Relaxed structures from a DFT study of an O vacancy in a stack of orthorhombic Hf0.5Zr0.5O2 between TiN(111) electrodes with 5.6 more O per nm²

They can include metastable forms and reference structures, such as a clean host or a free molecule. Learned potentials proposed many of the starting structures, and made any amorphous part.

A periodic cell (Hf36N60O161Ti80Zr36), relaxed in r2SCAN:
373
Lattice="15.1531 0 0 0 10.5307 0 -0.4786 1.3889 25.1728" pbc="T T T"
Ti 1.734 2.505 0.027
Ti 7.708 2.523 0.016
Ti 4.682 2.572 0.02
Ti 9.198 5.097 0.035
Ti 6.169 5.199 0
Ti 12.302 5.249 0.018
Ti 1.711 7.785 0.041
Ti 4.663 7.846 0.015
Ti 7.743 7.804 0.008
Ti 10.741 7.82 0.023
Ti 3.182 10.373 0.048
Ti 9.202 10.352 0.039
Ti 3.217 5.13 0.071
N 12.262 3.461 1.001
N 1.677 0.779 1.129
N 4.697 0.793 1.122
N 7.709 0.783 1.13
N 10.729 0.778 1.099
N 13.786 0.844 1.053
N 0.196 3.445 1.074
N 6.205 3.438 1.117
N 1.66 6.037 1.117
N 7.712 6.049 1.123
N 10.758 6.025 1.075
N 4.702 6.077 1.143
N 13.792 6.093 1.12
N 0.145 8.709 1.071
N 6.211 8.7 1.111
N 12.283 8.725 1.08
N 3.202 3.406 1.17
N 9.199 3.381 1.164
N 9.23 8.646 1.159
N 3.188 8.669 1.173
Ti 13.802 4.324 2.245
Ti 0.132 1.671 2.277
Ti 3.174 1.669 2.309
Ti 6.208 1.681 2.31
Ti 9.238 1.659 2.303
Ti 12.29 1.697 2.252
Ti 1.676 4.302 2.296
Ti 4.712 4.296 2.335
Ti 7.702 4.288 2.327
Ti 10.737 4.284 2.273
Ti 0.129 6.946 2.295
Ti 3.201 6.947 2.326
Ti 6.208 6.944 2.308
Ti 9.24 6.932 2.305
Ti 12.286 6.957 2.297
Ti 1.679 9.574 2.297
Ti 4.698 9.558 2.324
Ti 7.717 9.557 2.326
Ti 10.742 9.565 2.285
Ti 13.787 9.61 2.261
N 1.661 2.557 3.538
N 10.758 2.552 3.529
N 13.789 2.57 3.506
N 0.146 5.195 3.527
N 12.273 5.195 3.515
N 1.656 7.822 3.538
N 10.762 7.815 3.542
N 13.789 7.836 3.521
N 0.148 10.463 3.527
N 12.276 10.47 3.509
N 4.701 2.54 3.571
N 7.722 2.532 3.576
N 3.184 5.186 3.561
N 6.208 5.167 3.575
N 9.232 5.167 3.555
N 4.705 7.813 3.576
N 7.724 7.799 3.574
N 6.208 10.431 3.569
N 9.229 10.432 3.558
N 3.187 10.451 3.56
Ti 12.286 3.449 4.749
Ti 1.656 0.818 4.786
Ti 4.71 0.794 4.81
Ti 7.704 0.769 4.823
Ti 10.751 0.8 4.777
Ti 13.791 0.805 4.77
Ti 0.139 3.443 4.765
Ti 3.179 3.433 4.809
Ti 6.222 3.386 4.849
Ti 9.245 3.432 4.801
Ti 7.705 6.038 4.822
Ti 1.656 6.081 4.79
Ti 4.704 6.06 4.806
Ti 10.743 6.061 4.786
Ti 13.793 6.065 4.787
Ti 0.137 8.708 4.77
Ti 3.173 8.698 4.807
Ti 6.223 8.653 4.845
Ti 9.248 8.69 4.8
Ti 12.29 8.714 4.759
N 12.282 1.707 5.94
N 10.756 4.338 5.936
N 10.759 9.605 5.933
N 6.205 1.634 6.032
N 0.153 1.685 5.973
N 3.18 1.705 5.955
N 9.258 1.656 5.974
N 1.656 4.33 5.953
N 4.685 4.282 6.008
N 13.778 4.325 5.965
N 6.2 6.899 6.027
N 9.254 6.924 5.984
N 0.154 6.952 5.976
N 3.177 6.97 5.959
N 12.278 6.972 5.954
N 7.726 9.522 6.049
N 1.663 9.602 5.96
N 4.688 9.551 6.002
N 13.783 9.595 5.96
N 7.73 4.252 6.056
Ti 10.792 2.61 7.027
Ti 13.793 2.587 7.048
Ti 12.218 5.211 7.027
Ti 10.787 7.884 7.04
Ti 12.229 10.479 7.021
Ti 7.751 2.437 7.115
Ti 4.667 2.524 7.117
Ti 1.695 2.587 7.051
Ti 6.194 5.147 7.1
Ti 0.158 5.19 7.064
Ti 3.151 5.24 7.054
Ti 9.265 5.192 7.096
Ti 7.739 7.717 7.117
Ti 4.664 7.808 7.102
Ti 1.691 7.853 7.056
Ti 13.795 7.857 7.053
Ti 6.186 10.412 7.123
Ti 0.159 10.456 7.06
Ti 3.17 10.514 7.06
Ti 9.262 10.451 7.089
O 1.635 0.864 8.334
O 10.769 0.868 8.258
O 3.173 3.502 8.292
O 12.313 3.499 8.318
O 1.635 6.126 8.34
O 10.752 6.155 8.282
O 3.18 8.775 8.289
O 12.32 8.784 8.3
O 7.574 0.63 8.54
O 13.978 0.81 8.521
O 9.392 3.261 8.519
O -0.019 3.437 8.519
O 4.556 5.91 8.53
O 7.518 5.929 8.523
O 13.983 6.074 8.538
O 9.363 8.539 8.528
O -0.026 8.707 8.538
O 4.595 0.656 8.562
O 6.398 3.243 8.581
O 6.376 8.546 8.556
Hf 0.472 1.78 9.782
Hf 8.018 4.14 9.842
Hf 13.442 4.426 9.781
Hf 0.468 7.041 9.795
Hf 13.459 9.681 9.778
Hf 5.938 1.609 9.922
Hf 5.88 6.801 9.882
Hf 8.009 9.453 9.854
Hf 10.581 1.942 9.978
Hf 3.305 4.578 10.03
Hf 10.567 7.183 10.035
Hf 3.334 9.856 10.025
O 12.072 5.791 10.617
O 12.089 11.087 10.614
O 1.844 3.174 10.653
O 9.247 5.726 10.731
O 1.85 8.446 10.651
O 9.338 11.023 10.711
O 4.645 3.123 10.776
O 11.96 3.265 10.842
O 4.626 8.421 10.789
O 12.007 8.52 10.817
O 1.927 0.634 10.867
O 6.662 5.159 10.895
O 1.904 5.89 10.874
O 7.183 7.862 10.97
O 6.833 10.622 11.045
O 14.484 3.185 11.119
O 14.5 8.441 11.146
O 14.582 11.073 11.13
O 14.565 5.819 11.159
O 9.418 8.611 11.197
O 4.486 0.659 11.268
O 9.347 3.267 11.261
O 4.439 5.946 11.251
Zr 13.017 1.907 12.127
Zr 3.087 2.102 12.093
Zr 10.82 4.682 12.085
Zr 3.083 7.383 12.093
Zr 10.843 10.004 12.051
Zr 0.892 4.549 12.179
Zr 13.033 7.193 12.158
Zr 0.906 9.818 12.163
Zr 8.322 1.648 12.285
O 10.649 6.8 12.28
Zr 5.465 4.335 12.413
Zr 8.446 7.009 12.423
Zr 5.472 9.615 12.459
O 1.65 3.054 13.434
O 6.855 3.086 13.376
O 11.794 3.177 13.389
O 12.388 5.611 13.356
O 7.068 5.743 13.405
O 2.12 5.84 13.436
O 1.643 8.325 13.441
O 11.901 8.523 13.413
O 12.284 10.976 13.402
O 2.103 11.102 13.444
O 6.897 8.379 13.456
O 7.017 10.995 13.512
O 4.304 2.652 13.708
O 4.335 7.927 13.694
O 9.632 10.466 13.687
O 9.657 5.173 13.774
O 14.186 2.429 13.863
O -0.201 5.048 13.932
O 14.192 7.682 13.881
O -0.243 10.341 13.881
O 9.152 2.511 14.03
O 4.706 5.228 14.105
O 9.185 7.822 14.148
O 4.669 10.497 14.112
Hf 10.852 1.585 14.582
Hf 10.93 6.855 14.565
Hf 0.704 1.555 14.7
Hf 5.806 1.611 14.745
Hf 3.021 4.228 14.662
Hf 8.092 4.196 14.684
Hf 13.236 4.16 14.653
Hf 0.713 6.816 14.702
Hf 5.851 6.874 14.728
Hf 3.001 9.487 14.675
Hf 8.103 9.524 14.748
Hf 13.238 9.486 14.682
O 12.191 5.589 15.839
O 11.836 2.944 15.884
O 11.839 8.218 15.893
O 12.176 10.85 15.911
O 1.738 2.938 15.957
O 6.773 2.989 15.973
O 2.09 5.575 15.973
O 7.138 5.607 15.955
O 1.743 8.199 15.967
O 6.789 8.251 16.006
O 2.069 10.838 15.98
O 7.116 10.884 16.012
O 9.84 6.34 16.348
O 14.839 1.023 16.443
O 9.799 1.051 16.362
O 4.109 3.695 16.409
O 9.139 3.711 16.438
O 14.215 3.67 16.441
O 14.238 8.944 16.433
O 4.108 8.962 16.409
O 4.767 1.109 16.518
O -0.291 6.298 16.452
O 4.786 6.384 16.493
O 9.135 9.01 16.503
Zr 10.819 4.58 17.142
Zr 8.18 1.938 17.238
Zr 13.176 1.919 17.198
Zr 8.222 7.19 17.243
Zr 13.198 7.201 17.177
Zr 10.816 9.841 17.213
Zr 3.101 1.949 17.286
Zr 0.713 4.555 17.257
Zr 5.745 4.587 17.258
Zr 3.117 7.206 17.274
Zr 0.71 9.828 17.293
Zr 5.741 9.833 17.276
O 11.816 3.209 18.449
O 12.186 5.842 18.405
O 7.126 5.893 18.521
O 11.843 8.473 18.459
O 7.135 11.148 18.543
O 12.178 11.118 18.517
O 1.748 3.258 18.572
O 6.8 3.264 18.562
O 2.074 5.878 18.563
O 1.765 8.52 18.581
O 6.787 8.523 18.592
O 2.06 11.159 18.58
O 14.243 2.526 18.921
O 9.77 5.188 18.858
O 14.244 7.834 18.923
O 9.187 2.54 18.968
O 4.138 2.58 19.025
O -0.325 5.187 18.97
O 4.708 5.199 18.987
O 4.153 7.846 19.009
O 9.199 7.817 18.97
O -0.317 10.442 19.026
O 9.79 10.441 18.961
O 4.712 10.465 19.003
Hf 13.148 4.259 19.687
Hf 10.886 6.891 19.712
Hf 0.688 1.668 19.815
Hf 5.806 1.662 19.774
Hf 10.835 1.652 19.761
Hf 3.083 4.292 19.838
Hf 8.199 4.295 19.784
Hf 0.686 6.917 19.768
Hf 5.812 6.924 19.779
Hf 3.117 9.541 19.843
Hf 8.168 9.535 19.802
Hf 13.156 9.514 19.756
O 12.159 5.589 20.921
O 11.834 2.967 21.027
O 11.809 8.242 21.02
O 7.094 5.571 21.072
O 7.101 10.845 21.084
O 12.19 10.919 21.126
O 1.695 2.972 21.165
O 6.759 2.976 21.174
O 2.058 5.618 21.16
O 1.675 8.245 21.18
O 6.793 8.206 21.207
O 2.112 10.867 21.17
O 14.204 3.629 21.334
O 9.697 6.237 21.277
O 9.22 3.612 21.43
O -0.36 6.338 21.406
O 4.714 6.281 21.411
O 14.154 8.96 21.42
O 9.723 11.513 21.393
O 4.743 11.556 21.429
O 4.115 3.641 21.543
O 4.124 8.872 21.55
O 9.208 8.876 21.473
O -0.317 11.542 21.517
Zr 8.189 1.921 22.238
Zr 10.812 9.807 22.223
Zr 3.14 1.922 22.265
Zr 13.263 2.054 22.332
Zr 10.835 4.67 22.285
Zr 3.119 7.101 22.315
Zr 8.218 7.084 22.285
Zr 0.594 9.796 22.264
Zr 0.451 4.691 22.362
Zr 5.684 4.678 22.389
Zr 5.682 9.915 22.394
Zr 13.257 7.246 22.512
O 11.701 6.249 23.31
O 14.059 5.473 23.613
O 11.836 3.186 23.725
O 7.01 5.825 23.749
O 11.847 8.771 23.715
O -0.292 3.012 23.817
O 9.545 5.307 23.781
O -0.259 8.391 23.811
O 7.173 11.006 23.778
O 5.723 3.19 23.904
O 1.455 5.7 23.902
O 4.219 5.704 23.86
O 5.717 8.472 23.93
O 1.224 10.905 23.925
O 4.221 10.951 23.864
O 13.317 11.154 23.88
O 8.655 2.846 23.991
O 2.732 2.967 23.979
O 8.718 8.185 23.977
O 2.716 8.27 23.97
O 10.221 10.891 23.956
Ti 13.389 3.99 25.082
Ti -0.352 6.621 25.104
Ti 13.306 9.207 25.104
Ti -0.297 11.885 25.142
Ti 11.775 11.873 25.149
Ti 10.18 3.91 25.165
Ti 5.72 11.846 25.162

A periodic cell (Hf36N60O161Ti80Zr36, net moment 0.9 μB), relaxed in r2SCAN:
373
Lattice="15.1531 0 0 0 10.5307 0 -0.4786 1.3889 25.1728" pbc="T T T"
Ti 1.735 2.501 0.029
Ti 7.711 2.522 0.018
Ti 4.684 2.568 0.02
Ti 9.194 5.091 0.034
Ti 6.173 5.197 -0.001
Ti 12.3 5.25 0.017
Ti 1.712 7.78 0.041
Ti 4.667 7.842 0.015
Ti 7.744 7.802 0.008
Ti 10.744 7.818 0.025
Ti 9.203 10.349 0.041
Ti 3.185 10.37 0.049
Ti 3.221 5.126 0.071
N 12.264 3.46 1.002
N 1.681 0.776 1.131
N 4.699 0.79 1.124
N 7.71 0.78 1.133
N 10.732 0.776 1.101
N 13.789 0.842 1.055
N 0.197 3.442 1.076
N 6.207 3.436 1.119
N 1.665 6.035 1.119
N 7.713 6.047 1.126
N 10.757 6.021 1.076
N 4.704 6.074 1.144
N 13.794 6.091 1.114
N 0.148 8.707 1.073
N 6.213 8.698 1.113
N 12.285 8.723 1.084
N 3.204 3.403 1.171
N 9.201 3.378 1.167
N 9.232 8.644 1.16
N 3.19 8.666 1.173
Ti 13.803 4.323 2.245
Ti 0.136 1.668 2.279
Ti 3.177 1.667 2.311
Ti 6.21 1.678 2.314
Ti 9.239 1.656 2.307
Ti 12.293 1.696 2.254
Ti 1.678 4.301 2.296
Ti 4.714 4.295 2.336
Ti 7.705 4.286 2.33
Ti 10.74 4.282 2.274
Ti 0.13 6.942 2.293
Ti 3.203 6.945 2.328
Ti 6.21 6.94 2.309
Ti 9.24 6.93 2.307
Ti 12.29 6.956 2.298
Ti 1.681 9.572 2.298
Ti 4.701 9.557 2.325
Ti 7.72 9.554 2.329
Ti 10.745 9.564 2.287
Ti 13.789 9.607 2.265
N 1.663 2.554 3.538
N 10.76 2.551 3.53
N 13.791 2.568 3.506
N 0.148 5.193 3.528
N 12.276 5.194 3.515
N 1.658 7.82 3.539
N 10.764 7.814 3.542
N 13.793 7.834 3.522
N 0.15 10.46 3.528
N 12.278 10.469 3.511
N 4.704 2.538 3.574
N 7.724 2.531 3.578
N 3.186 5.184 3.562
N 6.21 5.165 3.577
N 9.234 5.165 3.557
N 4.706 7.812 3.577
N 7.726 7.799 3.575
N 3.19 10.449 3.562
N 6.21 10.431 3.572
N 9.231 10.431 3.561
Ti 1.658 0.815 4.788
Ti 4.712 0.791 4.819
Ti 7.707 0.769 4.826
Ti 10.756 0.799 4.781
Ti 13.793 0.804 4.771
Ti 0.143 3.441 4.763
Ti 3.182 3.429 4.809
Ti 6.223 3.386 4.848
Ti 9.247 3.431 4.806
Ti 12.288 3.447 4.751
Ti 7.708 6.043 4.823
Ti 1.657 6.079 4.791
Ti 4.708 6.058 4.808
Ti 10.746 6.06 4.787
Ti 13.796 6.067 4.787
Ti 0.143 8.705 4.772
Ti 3.175 8.697 4.81
Ti 6.223 8.655 4.843
Ti 9.251 8.687 4.801
Ti 12.292 8.712 4.763
N 12.282 1.708 5.941
N 10.761 4.337 5.941
N 10.763 9.605 5.94
N 6.207 1.633 6.038
N 0.155 1.683 5.972
N 3.182 1.704 5.962
N 9.262 1.659 5.973
N 1.656 4.327 5.95
N 4.688 4.281 6.007
N 13.782 4.324 5.965
N 6.201 6.897 6.029
N 9.256 6.926 5.983
N 0.157 6.95 5.98
N 3.179 6.97 5.962
N 12.28 6.973 5.952
N 7.728 9.522 6.05
N 1.666 9.598 5.963
N 4.69 9.555 6.004
N 13.785 9.593 5.963
N 7.735 4.25 6.057
Ti 10.792 2.61 7.035
Ti 13.794 2.582 7.049
Ti 3.154 5.235 7.047
Ti 12.225 5.217 7.028
Ti 10.788 7.879 7.042
Ti 12.234 10.487 7.029
Ti 7.756 2.425 7.125
Ti 4.67 2.528 7.125
Ti 1.693 2.587 7.052
Ti 6.202 5.136 7.106
Ti 0.161 5.186 7.068
Ti 9.266 5.197 7.098
Ti 7.739 7.714 7.121
Ti 4.669 7.815 7.102
Ti 1.691 7.851 7.063
Ti 13.796 7.852 7.057
Ti 6.191 10.41 7.139
Ti 0.159 10.455 7.063
Ti 3.173 10.509 7.065
Ti 9.261 10.462 7.092
O 1.627 0.867 8.331
O 10.763 0.877 8.264
O 3.162 3.511 8.279
O 12.329 3.511 8.3
O 10.756 6.161 8.283
O 3.181 8.775 8.288
O 12.323 8.784 8.296
O 1.644 6.112 8.355
O 7.632 0.613 8.496
O 13.971 0.802 8.508
O 9.392 3.288 8.5
O -0.014 3.428 8.501
O 4.564 5.926 8.508
O 7.536 5.944 8.499
O 13.979 6.068 8.53
O 9.358 8.545 8.52
O 6.366 8.555 8.539
O -0.019 8.7 8.527
O 4.59 0.65 8.571
O 6.381 3.274 8.556
Hf 0.461 1.785 9.79
Hf 8.019 4.152 9.832
Hf 13.424 4.429 9.796
Hf 0.461 7.047 9.807
Hf 13.449 9.678 9.793
Hf 5.858 6.824 9.886
Hf 8.019 9.475 9.859
Hf 5.918 1.695 9.958
Hf 10.565 1.92 10.017
Hf 3.26 4.612 10.013
Hf 10.563 7.183 10.046
Hf 3.337 9.872 10.027
O 1.814 3.191 10.649
O 12.061 5.792 10.624
O 12.087 11.068 10.586
O 4.567 3.155 10.723
O 9.237 5.729 10.735
O 1.851 8.454 10.65
O 11.937 3.276 10.826
O 4.625 8.435 10.794
O 12.006 8.511 10.824
O 9.324 11.03 10.765
O 1.917 0.642 10.863
O 6.641 5.177 10.86
O 1.878 5.911 10.896
O 7.182 7.879 10.953
O 6.824 10.651 11.024
O 14.463 3.18 11.107
O 14.501 8.433 11.146
O 14.577 11.064 11.125
O 14.55 5.814 11.155
O 4.417 5.953 11.23
O 9.42 8.616 11.189
O 4.461 0.665 11.284
O 9.324 3.271 11.271
Zr 12.986 1.892 12.123
Zr 3.068 2.109 12.087
Zr 10.806 4.675 12.096
Zr 3.082 7.389 12.1
Zr 10.834 10.015 12.076
Zr 8.095 1.736 12.197
Zr 0.878 4.55 12.19
Zr 13.031 7.19 12.168
Zr 0.906 9.821 12.168
O 10.632 6.795 12.29
Zr 5.478 4.291 12.363
Zr 8.436 7.025 12.421
Zr 5.467 9.632 12.465
O 1.643 3.057 13.436
O 11.784 3.175 13.389
O 12.389 5.606 13.353
O 7.099 5.736 13.389
O 2.122 5.839 13.442
O 1.643 8.325 13.443
O 6.903 8.383 13.441
O 11.906 8.507 13.423
O 12.305 10.965 13.412
O 2.102 11.105 13.442
O 6.835 3.113 13.458
O 7.016 10.99 13.514
O 4.292 2.632 13.701
O 4.34 7.926 13.697
O 9.696 5.156 13.815
O 9.708 10.424 13.778
O 14.182 2.431 13.867
O -0.204 5.051 13.941
O 14.197 7.681 13.886
O -0.235 10.336 13.893
O 9.131 2.496 13.995
O 4.727 5.21 14.083
O 4.674 10.493 14.132
O 9.17 7.802 14.166
Hf 10.822 1.585 14.569
Hf 3.038 4.231 14.648
Hf 13.229 4.151 14.649
Hf 10.928 6.853 14.568
Hf 0.697 1.558 14.7
Hf 8.119 4.189 14.699
Hf 0.715 6.816 14.706
Hf 5.862 6.854 14.706
Hf 3.001 9.488 14.676
Hf 8.113 9.526 14.748
Hf 13.235 9.487 14.685
Hf 5.803 1.617 14.763
O 12.199 5.597 15.841
O 11.832 2.95 15.885
O 11.835 8.224 15.901
O 12.184 10.855 15.92
O 1.74 2.942 15.956
O 6.779 2.982 16.007
O 2.099 5.573 15.973
O 7.145 5.606 15.954
O 1.745 8.201 15.968
O 6.784 8.248 15.995
O 2.074 10.842 15.981
O 7.117 10.882 16.013
O 9.807 1.059 16.386
O 4.118 3.686 16.403
O 14.213 3.67 16.446
O 9.847 6.34 16.369
O 14.237 8.944 16.443
O 4.101 8.961 16.421
O -0.307 1.026 16.454
O 4.77 1.106 16.533
O 9.148 3.702 16.456
O -0.281 6.301 16.464
O 4.789 6.376 16.48
O 9.127 9.013 16.52
Zr 10.83 4.579 17.143
Zr 13.17 1.917 17.19
Zr 0.718 4.552 17.248
Zr 8.216 7.192 17.235
Zr 13.198 7.201 17.175
Zr 10.821 9.843 17.208
Zr 3.096 1.95 17.28
Zr 8.183 1.93 17.25
Zr 5.753 4.581 17.252
Zr 3.123 7.199 17.267
Zr 0.715 9.826 17.289
Zr 5.743 9.826 17.27
O 12.194 5.835 18.409
O 11.816 3.201 18.453
O 7.133 5.885 18.52
O 11.84 8.467 18.463
O 7.139 11.137 18.548
O 12.185 11.11 18.521
O 1.747 3.25 18.57
O 6.797 3.258 18.577
O 2.081 5.87 18.562
O 1.764 8.511 18.579
O 6.785 8.513 18.587
O 2.067 11.152 18.58
O 14.24 2.519 18.93
O 9.785 5.175 18.877
O 14.24 7.826 18.932
O 9.182 2.531 18.991
O 4.134 2.575 19.031
O -0.316 5.178 18.977
O 4.713 5.195 18.987
O 4.152 7.837 19.014
O 9.192 7.807 18.981
O -0.308 10.434 19.036
O 9.798 10.434 18.974
O 4.721 10.457 19.013
Hf 13.153 4.254 19.685
Hf 10.886 6.888 19.708
Hf 10.84 1.646 19.761
Hf 0.689 1.663 19.81
Hf 5.807 1.659 19.773
Hf 3.084 4.288 19.832
Hf 8.201 4.291 19.784
Hf 0.692 6.912 19.761
Hf 5.815 6.917 19.772
Hf 3.117 9.537 19.835
Hf 8.168 9.53 19.796
Hf 13.159 9.509 19.753
O 12.171 5.593 20.927
O 11.832 2.97 21.032
O 11.809 8.241 21.025
O 7.101 5.574 21.074
O 7.109 10.847 21.088
O 12.197 10.919 21.13
O 1.693 2.973 21.165
O 6.757 2.977 21.183
O 2.066 5.618 21.163
O 1.676 8.244 21.179
O 6.792 8.209 21.204
O 2.118 10.866 21.171
O 14.2 3.631 21.345
O 9.708 6.245 21.291
O 9.216 3.62 21.444
O -0.351 6.339 21.409
O 4.725 6.282 21.417
O 14.152 8.962 21.427
O 9.736 11.519 21.406
O 4.75 11.56 21.439
O 4.115 3.644 21.546
O 9.205 8.883 21.479
O -0.312 11.544 21.522
O 4.125 8.874 21.552
Zr 8.194 1.922 22.237
Zr 10.815 9.805 22.223
Zr 3.142 1.924 22.26
Zr 13.262 2.05 22.328
Zr 10.84 4.669 22.282
Zr 3.126 7.107 22.307
Zr 8.218 7.091 22.279
Zr 0.597 9.795 22.26
Zr 0.457 4.689 22.358
Zr 5.691 4.673 22.385
Zr 5.687 9.914 22.389
Zr 13.257 7.237 22.497
O 11.709 6.245 23.313
O 14.061 5.472 23.614
O 11.841 3.183 23.73
O 11.846 8.763 23.723
O -0.287 3.012 23.824
O 9.56 5.302 23.795
O 7.019 5.82 23.754
O -0.259 8.388 23.815
O 7.175 11.004 23.784
O 5.724 3.188 23.909
O 1.452 5.692 23.91
O 4.222 5.702 23.865
O 5.72 8.47 23.931
O 1.225 10.899 23.928
O 4.224 10.948 23.872
O 13.318 11.152 23.883
O 8.656 2.844 23.997
O 2.734 2.962 23.981
O 8.718 8.18 23.981
O 2.718 8.264 23.972
O 10.225 10.886 23.962
Ti 13.392 3.989 25.081
Ti -0.344 6.616 25.104
Ti 13.31 9.212 25.104
Ti -0.294 11.883 25.142
Ti 10.182 3.906 25.168
Ti 5.722 11.845 25.163
Ti 11.777 11.868 25.151
